Relaxed structures from a DFT study of these cases:
- (1-ethyl-1,4-cyclohexadiene)(ethylbenzene)ruthenium adsorbed on a full inhibitor layer of acetic acid (bound by AcOH + OH* → C2H3O2* + H2O; 3.4 per nm²) on amorphous SiO2 with 4.1 OH per nm²
- the reaction [C2H3O2]* + Ru(PhEt)(Et-chd) → [C2H3O2]Ru(PhEt)* + Et-chd (Ru(PhEt)(Et-chd) = (1-ethyl-1,4-cyclohexadiene)(ethylbenzene)ruthenium) at a full inhibitor layer of acetic acid (bound by AcOH + OH* → C2H3O2* + H2O; 3.4 per nm²) on amorphous SiO2 with 4.1 OH per nm²
- the reaction O-H* + Ru(PhEt)(Et-chd) → O-Ru(PhEt)(Et-chd·H)* (Ru(PhEt)(Et-chd) = (1-ethyl-1,4-cyclohexadiene)(ethylbenzene)ruthenium) at a full inhibitor layer of acetic acid (bound by AcOH + OH* → C2H3O2* + H2O; 3.4 per nm²) on amorphous SiO2 with 4.1 OH per nm²
- the reaction Ru(PhEt)(Et-chd) → Ru(PhEt)* + Et-chd (Ru(PhEt)(Et-chd) = (1-ethyl-1,4-cyclohexadiene)(ethylbenzene)ruthenium) at a full inhibitor layer of acetic acid (bound by AcOH + OH* → C2H3O2* + H2O; 3.4 per nm²) on amorphous SiO2 with 4.1 OH per nm²
- (1-ethyl-1,4-cyclohexadiene)(ethylbenzene)ruthenium adsorbed on a full inhibitor layer of acetic acid (bound by AcOH + OH* → C2H3O2* + H2O; 3.4 per nm²), less one molecule per cell, on amorphous SiO2 with 4.1 OH per nm²
- the reaction O-H* + Ru(PhEt)(Et-chd) → O-Ru(PhEt)(Et-chd·H)* (Ru(PhEt)(Et-chd) = (1-ethyl-1,4-cyclohexadiene)(ethylbenzene)ruthenium) at a full inhibitor layer of acetic acid (bound by AcOH + OH* → C2H3O2* + H2O; 3.4 per nm²), less one molecule per cell, on amorphous SiO2 with 4.1 OH per nm²
- the reaction [C2H3O2]* + Ru(PhEt)(Et-chd) → [C2H3O2]Ru(PhEt)* + Et-chd (Ru(PhEt)(Et-chd) = (1-ethyl-1,4-cyclohexadiene)(ethylbenzene)ruthenium) at a full inhibitor layer of acetic acid (bound by AcOH + OH* → C2H3O2* + H2O; 3.4 per nm²), less one molecule per cell, on amorphous SiO2 with 4.1 OH per nm²
- the reaction Ru(PhEt)(Et-chd) → Ru(PhEt)* + Et-chd (Ru(PhEt)(Et-chd) = (1-ethyl-1,4-cyclohexadiene)(ethylbenzene)ruthenium) at a full inhibitor layer of acetic acid (bound by AcOH + OH* → C2H3O2* + H2O; 3.4 per nm²), less one molecule per cell, on amorphous SiO2 with 4.1 OH per nm²

They can include metastable forms and reference structures, such as a clean host or a free molecule. Learned potentials proposed many of the starting structures, and made any amorphous part.

A slab (C26H44O65RuSi29), relaxed in r2SCAN+rVV10 with the first 34 atoms held:
165
Lattice="12.0481 0 0 -0.1842 12.0409 0 0 0 30" pbc="T T F"
H 6.495 8.504 6
H 1.397 2.37 6.221
H 5.891 4.253 6.189
H 11.44 11.547 6.236
O 0.269 11.591 6.618
O 0.771 2.226 6.933
O 8.161 3.645 7.092
H 10.633 4.226 7.212
Si 6.606 3.958 7.436
Si 6.571 8.685 7.449
Si 0.771 0.764 7.654
O 7.192 10.182 7.744
H 2.94 4.14 7.884
Si 9.444 3.98 8.027
O 5.941 2.668 8.148
O 7.549 7.546 8.092
O 5.076 8.57 8.086
O 2.237 0.405 8.21
O 6.488 5.182 8.481
O 9.145 0.083 8.704
O 11.695 0.874 8.784
O 9.067 5.368 8.81
O 3.884 10.753 8.875
O 9.703 2.679 8.951
Si 7.654 6.183 8.968
Si 7.948 10.878 9.001
Si 3.326 0.06 9.346
Si 10.2 1.178 9.301
Si 4.285 9.267 9.312
O 8.806 9.659 9.647
O 2.968 8.441 9.835
O 6.863 11.426 10.101
O 5.329 9.28 10.562
O 2.308 11.819 10.685
Si 3 4.295 9.328
O 2.988 5.889 9.481
O 4.473 1.165 9.661
Si 5.353 2.522 9.657
O 4.372 3.751 9.987
O 1.793 3.562 10.125
O 7.305 6.462 10.518
Si 2.84 7.027 10.588
O 6.539 2.654 10.767
O 10.335 1.104 10.908
Si 9.202 9.475 11.214
O 1.409 6.799 11.318
O 10.691 9.992 11.477
O 11.744 3.282 11.564
O 4.133 7.039 11.586
Si 1.317 3.307 11.656
O 9.005 7.965 11.74
Si 7.108 11.483 11.712
O 9.047 3.176 11.773
Si 10.465 2.373 11.922
Si 4.972 8.405 11.923
Si 7.597 2.466 11.972
Si 7.664 7.081 11.958
Si 2 0.29 12.133
O 7.899 0.884 12.064
O 8.199 10.378 12.092
O 1.974 1.921 12.212
O 0.306 11.827 12.292
O 6.408 7.96 12.523
O 1.76 4.571 12.595
Si 1.217 6.096 12.783
Si 11.433 10.613 12.769
O 5.885 11.254 12.755
O 4.003 9.245 12.903
O 7.962 5.918 13.028
O 2.751 11.595 13.23
O 0.268 9.379 13.32
O 10.758 1.825 13.413
O 11.748 6.069 13.384
O 7.047 2.856 13.455
O 1.959 7.205 13.729
O 10.355 11.242 13.836
H 5.569 4.995 13.973
Si 3.349 10.285 13.968
Si 1.151 8.488 14.342
Si 10.242 0.692 14.423
Si 5.895 11.367 14.394
Si 8.54 5.707 14.52
H 5.028 6.589 14.47
O 9.196 4.239 14.598
O 8.704 1.053 14.748
O 6.132 0.866 14.822
Si 7.342 1.924 14.763
C 5.169 5.562 14.815
O 9.691 6.819 14.847
Si 11.273 6.523 14.882
O 2.282 9.489 14.905
O 7.15 10.462 14.955
O 4.525 10.756 14.959
H 4.212 5.15 15.129
O 0.957 0.155 15.31
O 1.538 4.839 15.442
O 0.06 7.84 15.364
H 9.409 3.899 15.498
H 9.487 9.57 15.573
O 7.403 5.971 15.663
O 10.939 0.778 15.921
O 11.485 5.347 16.028
C 6.128 5.567 15.961
O 7.207 2.791 16.143
C 0.153 0.37 16.184
C 0.602 4.675 16.187
C 7.722 10.575 16.192
H 8.317 8.551 16.38
C 8.774 9.542 16.398
H 2.831 6.891 16.58
O 9.221 3.201 17.035
O 7.395 11.426 16.978
O 5.854 5.305 17.098
H 5.011 9.254 17.07
C 8.048 2.933 17.192
H 1.44 3.111 17.347
H 11.684 3.192 17.362
C 0.567 3.758 17.36
H 1.587 8.907 17.38
H 9.27 9.699 17.352
C 0.403 0.187 17.646
H 5.324 0.323 17.618
C 2.567 6.989 17.626
H 3.152 10.826 17.557
H 1.45 0.374 17.868
H 3.83 1.207 17.944
H 0.011 11.181 17.887
H 6.709 7.66 17.988
C 1.859 8.13 18.083
C 5.183 9.179 18.14
H 11.793 0.809 18.247
H 3.624 5.204 18.232
C 4.501 0.431 18.326
H 0.58 4.367 18.268
C 7.379 2.738 18.5
H 6.46 3.324 18.521
C 3.59 11.139 18.511
H 7.105 1.683 18.583
C 3.015 6.038 18.557
C 6.389 8.439 18.681
H 7.26 9.083 18.899
C 4.501 10.058 19.02
H 2.762 11.269 19.22
H 4.911 0.784 19.276
H 8.044 3.021 19.31
Ru 3.716 8.057 19.255
C 1.484 8.263 19.451
H 0.906 9.124 19.764
C 2.711 6.224 19.939
C 5.748 7.812 19.899
H 6.041 6.816 20.213
C 1.898 7.302 20.395
C 5.076 10.16 20.422
H 6.062 10.656 20.48
H 3.099 5.521 20.668
C 5.076 8.691 20.789
H 4.39 10.718 21.066
H 4.858 8.384 21.808
C 1.561 7.409 21.858
H 0.639 6.845 22.045
H 0.531 9.328 21.955
H 2.286 9.426 22.132
H 2.346 6.897 22.421
C 1.405 8.831 22.38
H 1.281 8.829 23.464

A slab (C26H44O65RuSi29), relaxed in r2SCAN+rVV10 with the first 34 atoms held:
165
Lattice="12.0481 0 0 -0.1842 12.0409 0 0 0 30" pbc="T T F"
H 6.495 8.504 6
H 1.397 2.37 6.221
H 5.891 4.253 6.189
H 11.44 11.547 6.236
O 0.269 11.591 6.618
O 0.771 2.226 6.933
O 8.161 3.645 7.092
H 10.633 4.226 7.212
Si 6.606 3.958 7.436
Si 6.571 8.685 7.449
Si 0.771 0.764 7.654
O 7.192 10.182 7.744
H 2.94 4.14 7.884
Si 9.444 3.98 8.027
O 5.941 2.668 8.148
O 7.549 7.546 8.092
O 5.076 8.57 8.086
O 2.237 0.405 8.21
O 6.488 5.182 8.481
O 9.145 0.083 8.704
O 11.695 0.874 8.784
O 9.067 5.368 8.81
O 3.884 10.753 8.875
O 9.703 2.679 8.951
Si 7.654 6.183 8.968
Si 7.948 10.878 9.001
Si 3.326 0.06 9.346
Si 10.2 1.178 9.301
Si 4.285 9.267 9.312
O 8.806 9.659 9.647
O 2.968 8.441 9.835
O 6.863 11.426 10.101
O 5.329 9.28 10.562
O 2.308 11.819 10.685
Si 3.001 4.3 9.33
O 2.989 5.893 9.482
O 4.47 1.166 9.662
Si 5.351 2.522 9.656
O 4.374 3.752 9.986
O 1.796 3.572 10.134
O 7.308 6.463 10.517
Si 2.84 7.028 10.593
O 6.539 2.65 10.762
O 10.345 1.11 10.907
Si 9.209 9.478 11.213
O 1.412 6.796 11.327
O 10.696 10.003 11.478
O 11.741 3.296 11.563
O 4.136 7.039 11.587
Si 1.314 3.32 11.664
O 9.013 7.967 11.737
Si 7.117 11.487 11.708
O 9.046 3.184 11.764
Si 10.464 2.383 11.918
Si 4.978 8.403 11.921
Si 7.6 2.467 11.965
Si 7.674 7.081 11.957
Si 2.001 0.289 12.134
O 7.913 0.887 12.06
O 8.198 10.375 12.088
O 1.958 1.921 12.211
O 0.318 11.812 12.365
O 6.414 7.955 12.524
O 1.757 4.576 12.613
O 5.888 11.267 12.741
Si 1.216 6.108 12.8
Si 11.417 10.596 12.8
O 4.009 9.256 12.887
O 7.986 5.914 13.019
O 2.755 11.618 13.246
O 10.751 1.84 13.411
O 7.046 2.86 13.445
O 11.747 6.059 13.402
O 0.213 9.345 13.361
O 1.945 7.222 13.743
O 10.306 11.254 13.815
H 5.638 4.976 13.876
Si 3.351 10.284 13.959
Si 10.237 0.701 14.415
H 4.937 6.487 14.439
Si 1.136 8.495 14.392
Si 5.895 11.378 14.376
Si 8.539 5.7 14.52
O 9.175 4.224 14.62
C 5.176 5.462 14.736
O 6.132 0.873 14.813
O 8.701 1.066 14.758
Si 7.338 1.936 14.758
Si 11.276 6.509 14.903
O 9.691 6.801 14.869
O 2.279 9.511 14.885
O 7.153 10.467 14.937
O 4.53 10.768 14.939
H 4.256 4.955 15.016
O 0.062 7.811 15.41
H 9.39 3.902 15.525
O 1.566 4.889 15.514
O 7.373 5.977 15.633
H 9.486 9.572 15.672
O 11.006 0.829 15.861
C 6.11 5.512 15.902
O 11.475 5.309 16.031
O 0.113 11.066 16.016
O 7.181 2.799 16.135
C 0.605 4.666 16.211
C 7.664 10.54 16.197
H 8.259 8.511 16.324
C 8.706 9.502 16.432
C 11.484 11.898 16.555
H 5.329 7.871 16.784
O 5.819 5.25 17.035
H 3.412 6.265 16.962
O 7.292 11.364 16.997
O 9.17 3.195 17.086
C 7.995 2.922 17.209
H 11.749 3.017 17.175
C 4.384 8.199 17.2
C 0.545 3.689 17.335
C 3.301 7.285 17.303
H 1.482 3.144 17.405
H 9.122 9.607 17.43
H 5.07 10.238 17.478
C 4.244 9.555 17.609
H 4.841 0.326 17.872
C 2.125 7.701 17.945
H 2.223 11.902 17.868
C 11.248 12.024 18.024
H 1.301 7.013 18.086
C 3.056 9.994 18.215
H 10.173 11.99 18.219
H 0.348 4.224 18.267
H 11.783 0.957 18.372
H 6.947 1.666 18.525
C 7.286 2.705 18.494
H 6.401 3.342 18.518
C 2.033 9.029 18.45
H 7.051 7.693 18.567
H 11.764 11.231 18.556
C 2.85 11.424 18.632
C 4.31 0.193 18.817
H 1.142 9.329 18.991
H 4.08 1.184 19.211
H 7.024 9.351 19.171
H 7.943 2.918 19.331
Ru 3.865 8.167 19.324
H 5.572 5.959 19.511
C 7.04 8.299 19.48
H 4.802 11.734 19.516
H 2.263 11.432 19.557
H 9.209 8.272 19.717
C 5.182 6.705 20.197
C 5.796 7.984 20.265
C 8.31 8.028 20.289
H 8.369 6.975 20.575
H 3.71 5.396 21.063
H 8.326 8.622 21.205
C 4.254 6.306 21.325
C 3.327 7.504 21.299
C 3.938 8.782 21.378
H 5.817 9.839 21.356
H 2.272 7.383 21.519
C 5.448 8.818 21.486
H 3.353 9.653 21.657
H 4.752 6.128 22.295
H 5.856 8.438 22.44

A slab (C26H44O65RuSi29), relaxed in r2SCAN+rVV10 with the first 34 atoms held:
165
Lattice="12.0481 0 0 -0.1842 12.0409 0 0 0 30" pbc="T T F"
H 6.495 8.504 6
H 1.397 2.37 6.221
H 5.891 4.253 6.189
H 11.44 11.547 6.236
O 0.269 11.591 6.618
O 0.771 2.226 6.933
O 8.161 3.645 7.092
H 10.633 4.226 7.212
Si 6.606 3.958 7.436
Si 6.571 8.685 7.449
Si 0.771 0.764 7.654
O 7.192 10.182 7.744
H 2.94 4.14 7.884
Si 9.444 3.98 8.027
O 5.941 2.668 8.148
O 7.549 7.546 8.092
O 5.076 8.57 8.086
O 2.237 0.405 8.21
O 6.488 5.182 8.481
O 9.145 0.083 8.704
O 11.695 0.874 8.784
O 9.067 5.368 8.81
O 3.884 10.753 8.875
O 9.703 2.679 8.951
Si 7.654 6.183 8.968
Si 7.948 10.878 9.001
Si 3.326 0.06 9.346
Si 10.2 1.178 9.301
Si 4.285 9.267 9.312
O 8.806 9.659 9.647
O 2.968 8.441 9.835
O 6.863 11.426 10.101
O 5.329 9.28 10.562
O 2.308 11.819 10.685
Si 3.001 4.298 9.328
O 2.993 5.892 9.479
O 4.472 1.165 9.661
Si 5.351 2.522 9.655
O 4.373 3.751 9.987
O 1.794 3.571 10.13
O 7.311 6.462 10.515
Si 2.84 7.027 10.589
O 6.541 2.655 10.761
O 10.333 1.104 10.908
Si 9.205 9.489 11.215
O 1.404 6.79 11.309
O 10.687 10.022 11.486
O 11.746 3.278 11.565
O 4.132 7.038 11.589
Si 1.319 3.308 11.661
O 9.02 7.975 11.731
Si 7.105 11.488 11.711
O 9.047 3.182 11.768
Si 10.463 2.374 11.92
Si 7.684 7.086 11.947
Si 4.977 8.402 11.927
Si 7.597 2.472 11.966
Si 2.005 0.29 12.137
O 7.895 0.89 12.069
O 8.195 10.383 12.093
O 1.982 1.923 12.212
O 0.307 11.839 12.315
O 6.418 7.946 12.514
O 1.751 4.573 12.606
O 5.879 11.258 12.747
Si 1.206 6.1 12.78
Si 11.421 10.633 12.789
O 4.005 9.249 12.896
O 8.015 5.917 13
O 2.753 11.592 13.234
O 0.24 9.388 13.341
O 10.739 1.837 13.415
O 7.046 2.879 13.444
O 11.74 6.065 13.394
H 5.461 5.165 13.66
O 1.944 7.22 13.714
O 10.346 11.263 13.86
Si 3.356 10.279 13.97
Si 1.143 8.497 14.344
Si 10.222 0.715 14.436
Si 5.886 11.379 14.385
Si 8.527 5.719 14.518
H 4.078 5.819 14.58
O 9.164 4.25 14.674
C 5.091 5.432 14.653
O 6.108 0.886 14.793
O 8.685 1.083 14.768
Si 7.317 1.945 14.752
Si 11.275 6.52 14.895
O 9.691 6.81 14.881
O 2.276 9.495 14.902
O 7.157 10.498 14.948
O 4.526 10.762 14.961
H 5.108 4.515 15.246
C 5.993 6.454 15.264
O 0.955 0.221 15.377
O 0.066 7.835 15.376
O 1.578 4.917 15.485
O 7.269 5.998 15.523
H 9.357 3.929 15.583
O 5.682 7.57 15.566
H 9.354 9.411 15.754
O 10.915 0.832 15.932
O 7.153 2.807 16.138
O 11.503 5.356 16.054
C 0.133 0.456 16.228
C 0.651 4.743 16.238
C 7.624 10.552 16.227
H 8.023 8.496 16.435
C 8.57 9.439 16.513
H 2.473 7.543 16.905
O 7.29 11.417 16.999
O 9.123 3.203 17.13
C 7.96 2.874 17.218
H 4.136 5.724 17.207
H 3.526 0.53 17.292
H 3.221 10.11 17.302
H 1.512 3.207 17.423
H 11.764 3.346 17.542
C 0.66 3.882 17.454
H 5.37 8.888 17.486
H 8.989 9.551 17.509
H 4.955 11.939 17.601
C 0.347 0.334 17.701
H 1.394 0.488 17.944
C 2.555 7.057 17.871
H 0.894 9.107 17.882
C 3.522 6.027 18.044
H -0.102 11.353 17.985
C 3.947 12.013 18.012
H 11.776 7.84 18.137
H 11.748 1.01 18.255
H 0.756 4.533 18.328
C 3.371 10.614 18.26
H 7.053 1.445 18.45
C 7.263 2.518 18.481
H 6.301 3.029 18.53
C 0.537 8.392 18.63
C 5.296 8.985 18.563
H 2.389 10.701 18.738
H 4.183 0.548 18.941
C 1.653 7.424 18.917
H 7.066 7.828 18.963
C 4.276 9.79 19.129
H 7.881 2.757 19.341
C 3.694 5.449 19.309
C 6.458 8.593 19.45
H 4.46 4.701 19.474
Ru 3.85 7.699 19.516
H 11.268 9.845 19.548
H 7.128 9.428 19.725
C -0.015 9.125 19.844
C 1.863 6.858 20.189
C 2.913 5.918 20.399
H 0.778 9.662 20.371
C 5.679 7.996 20.602
H 11.562 8.441 20.551
C 4.465 10.176 20.584
H 5.294 10.884 20.77
H 1.247 7.156 21.027
H 3.55 10.634 20.97
H 6.07 7.139 21.142
C 4.663 8.799 21.177
H 3.089 5.526 21.393
H 4.273 8.569 22.163

A slab (C10H22O65Si29), relaxed in r2SCAN+rVV10 with the first 34 atoms held:
126
Lattice="12.0481 0 0 -0.1842 12.0409 0 0 0 27.5" pbc="T T F"
H 6.495 8.504 6
H 1.397 2.37 6.221
H 5.891 4.253 6.189
H 11.44 11.547 6.235
O 0.269 11.591 6.618
O 0.771 2.226 6.933
O 8.161 3.645 7.092
H 10.633 4.226 7.212
Si 6.606 3.958 7.436
Si 6.571 8.685 7.449
Si 0.771 0.764 7.654
O 7.192 10.182 7.743
H 2.94 4.14 7.884
Si 9.444 3.98 8.027
O 5.941 2.668 8.148
O 7.549 7.546 8.092
O 5.076 8.57 8.086
O 2.237 0.405 8.21
O 6.488 5.182 8.481
O 9.145 0.083 8.704
O 11.695 0.874 8.784
O 9.067 5.368 8.81
O 3.884 10.753 8.875
O 9.703 2.679 8.951
Si 7.654 6.183 8.968
Si 7.948 10.878 9
Si 3.326 0.06 9.347
Si 10.2 1.178 9.301
Si 4.285 9.267 9.312
O 8.806 9.659 9.647
O 2.968 8.441 9.835
O 6.863 11.426 10.101
O 5.329 9.28 10.562
O 2.308 11.819 10.685
Si 2.998 4.296 9.33
O 2.989 5.89 9.476
O 4.475 1.165 9.661
Si 5.356 2.523 9.665
O 4.371 3.751 9.986
O 1.791 3.576 10.142
O 7.308 6.444 10.522
Si 2.84 7.025 10.586
O 6.524 2.66 10.802
O 10.32 1.087 10.909
Si 9.219 9.479 11.207
O 1.408 6.79 11.313
O 10.714 9.979 11.465
O 11.738 3.252 11.576
O 4.137 7.036 11.579
Si 1.311 3.302 11.669
O 9.007 7.97 11.718
Si 7.109 11.468 11.711
O 9.046 3.168 11.776
Si 10.454 2.35 11.926
Si 7.664 7.094 11.948
Si 4.962 8.413 11.922
Si 7.593 2.467 12.004
Si 2.005 0.284 12.138
O 7.863 0.878 12.096
O 8.236 10.399 12.086
O 1.976 1.918 12.217
O 0.312 11.812 12.298
O 6.406 7.975 12.508
O 1.721 4.569 12.622
O 5.886 11.17 12.729
Si 1.195 6.106 12.783
Si 11.447 10.589 12.768
O 3.969 9.233 12.89
O 7.974 5.979 13.072
O 2.759 11.588 13.226
O 0.258 9.346 13.331
O 10.704 1.82 13.432
O 11.719 6.106 13.374
O 7.141 2.863 13.521
O 1.955 7.197 13.729
H 4.822 6.033 13.772
O 10.378 11.22 13.843
Si 3.341 10.271 13.972
Si 10.241 0.657 14.441
Si 1.162 8.477 14.363
Si 5.886 11.306 14.367
Si 8.311 6.163 14.647
O 6.109 0.829 14.713
H 5.831 4.94 14.719
O 8.708 0.985 14.814
Si 7.342 1.849 14.786
C 5.156 5.793 14.785
O 9.687 7.017 14.805
Si 11.231 6.582 14.861
O 2.259 9.511 14.912
O 7.177 10.456 14.942
O 4.515 10.744 14.954
O 1.025 0.4 15.201
O 8.51 4.729 15.327
H 4.266 5.543 15.361
C 5.793 7.016 15.381
O 7.162 7.068 15.382
O 0.089 7.825 15.401
O 1.44 4.879 15.539
O 5.179 7.937 15.836
O 10.978 0.731 15.926
H 9.427 9.748 15.862
O 11.337 5.352 15.965
C 0.233 0.4 16.109
H 4.502 2.561 16.136
O 7.268 2.603 16.223
H 8.11 4.599 16.204
C 0.438 4.673 16.181
C 7.495 10.569 16.265
C 8.668 9.733 16.644
H 8.323 8.702 16.733
C 6.332 3.263 16.943
O 6.867 11.282 17.006
C 5.023 2.566 17.098
H 11.489 3.028 17.073
C 0.295 3.674 17.28
H 5.188 1.522 17.368
H 1.208 3.094 17.374
O 6.626 4.333 17.417
C 0.533 0.02 17.521
H 9.063 10.072 17.598
H -0.091 11.078 17.708
H 1.423 12.004 17.672
H 4.418 3.085 17.836
H 0.068 0.715 18.219
H 0.082 4.196 18.215

A slab (C26H44O65RuSi29), relaxed in r2SCAN+rVV10 with the first 34 atoms held:
165
Lattice="12.0481 0 0 -0.1842 12.0409 0 0 0 30" pbc="T T F"
H 6.495 8.504 6
H 1.397 2.37 6.221
H 5.891 4.253 6.189
H 11.44 11.547 6.236
O 0.269 11.591 6.618
O 0.771 2.226 6.933
O 8.161 3.645 7.092
H 10.633 4.226 7.212
Si 6.606 3.958 7.436
Si 6.571 8.685 7.449
Si 0.771 0.764 7.654
O 7.192 10.182 7.744
H 2.94 4.14 7.884
Si 9.444 3.98 8.027
O 5.941 2.668 8.148
O 7.549 7.546 8.092
O 5.076 8.57 8.086
O 2.237 0.405 8.21
O 6.488 5.182 8.481
O 9.145 0.083 8.704
O 11.695 0.874 8.784
O 9.067 5.368 8.81
O 3.884 10.753 8.875
O 9.703 2.679 8.951
Si 7.654 6.183 8.968
Si 7.948 10.878 9.001
Si 3.326 0.06 9.346
Si 10.2 1.178 9.301
Si 4.285 9.267 9.312
O 8.806 9.659 9.647
O 2.968 8.441 9.835
O 6.863 11.426 10.101
O 5.329 9.28 10.562
O 2.308 11.819 10.685
Si 3.02 4.303 9.323
O 3.09 5.9 9.41
O 4.478 1.157 9.66
Si 5.357 2.513 9.657
O 4.369 3.73 9.997
O 1.797 3.644 10.164
O 7.348 6.416 10.544
Si 2.88 7.007 10.535
O 6.536 2.653 10.771
O 10.305 1.081 10.911
O 1.41 6.734 11.162
Si 9.203 9.465 11.215
O 10.695 9.988 11.475
O 11.732 3.236 11.559
O 4.134 7.024 11.572
Si 1.299 3.32 11.674
O 9 7.963 11.749
Si 7.101 11.47 11.708
O 9.042 3.173 11.756
Si 10.442 2.35 11.92
Si 4.968 8.398 11.918
Si 7.588 2.481 11.981
Si 7.676 7.05 11.999
Si 1.98 0.288 12.129
O 7.837 0.888 12.12
O 8.221 10.398 12.084
O 1.974 1.933 12.217
O 0.27 11.862 12.288
O 6.403 7.951 12.499
Si 1.135 6.157 12.647
O 1.643 4.594 12.657
O 5.857 11.153 12.69
Si 11.399 10.641 12.775
O 3.974 9.225 12.885
O 7.965 5.968 13.163
O 11.645 6.241 13.167
O 2.701 11.571 13.231
O 10.671 1.851 13.443
O 0.226 9.431 13.374
O 7.109 2.94 13.473
O 1.897 7.235 13.598
O 10.282 11.276 13.803
Si 3.321 10.255 13.961
H 5.573 5.695 14.348
Si 1.126 8.483 14.333
Si 5.85 11.333 14.32
Si 10.153 0.694 14.439
O 6.029 0.874 14.576
H 4.177 6.781 14.609
Si 7.239 1.906 14.72
Si 11.265 6.513 14.744
O 8.639 1.107 14.829
Si 8.234 6.164 14.787
O 9.726 6.831 14.912
O 2.276 9.449 14.901
O 7.181 10.575 14.916
O 4.49 10.771 14.928
H 0.331 2.753 15.008
C 5.085 6.37 15.05
H 4.529 3.212 15.167
O 7.275 7.444 15.242
O 0.07 7.773 15.339
O 0.662 12.039 15.334
O 11.691 5.105 15.498
C 5.959 7.5 15.522
H 2.023 2.865 15.564
C 1.001 3.181 15.75
C 0.914 4.669 15.747
O 8.068 4.938 15.738
O 10.864 0.737 15.934
H 4.767 5.812 15.933
H 9.489 10.032 15.857
O 1.834 5.415 15.952
O 5.524 8.435 16.145
C 0.054 0.254 16.206
O 6.998 2.613 16.173
C 4.603 3.001 16.237
C 7.507 10.732 16.233
H 4.371 1.942 16.369
H 10.443 3.358 16.608
H 8.423 8.895 16.638
C 8.711 9.946 16.616
H 0.691 2.826 16.736
C 5.984 3.269 16.711
H 3.903 3.631 16.779
O 6.871 11.455 16.958
C 10.171 3.532 17.641
O 6.234 4.05 17.624
H 8.102 7.103 17.649
H 9.061 10.263 17.595
C 0.282 0.09 17.671
Ru 8.316 4.418 17.844
H 10.997 5.523 17.773
H 8.905 1.734 17.885
H 6.439 6.53 17.895
H 1.151 11.95 17.867
H 11.563 11.273 18.016
H 11.963 0.961 18.215
C 9.267 2.657 18.324
C 10.467 4.752 18.322
C 7.352 6.853 18.405
H 6.486 8.822 18.565
H 1.206 5.164 18.823
C 7.005 8.113 19.217
C 7.856 5.775 19.34
H 7.931 8.608 19.541
C 8.811 3.191 19.583
C 10.665 4.687 19.784
H 6.07 4.677 19.892
C 1.118 5.023 19.902
H 8.751 6.111 19.863
H 8.001 2.661 20.073
H 1.295 3.968 20.122
H 11.653 6.524 20.187
C 6.795 5.366 20.338
C 9.814 3.87 20.423
C 11.786 5.456 20.408
H 1.91 5.608 20.374
C 6.155 7.774 20.401
H 5.596 8.594 20.843
C 6.035 6.546 20.908
H 7.259 4.818 21.166
H 9.862 3.685 21.491
H 11.735 5.349 21.494
H 4.505 5.356 21.756
H 3.611 7.717 21.839
C 5.141 6.197 22.065
C 4.271 7.318 22.611
H 5.765 5.79 22.872
H 4.876 8.143 22.991
H 3.65 6.955 23.431
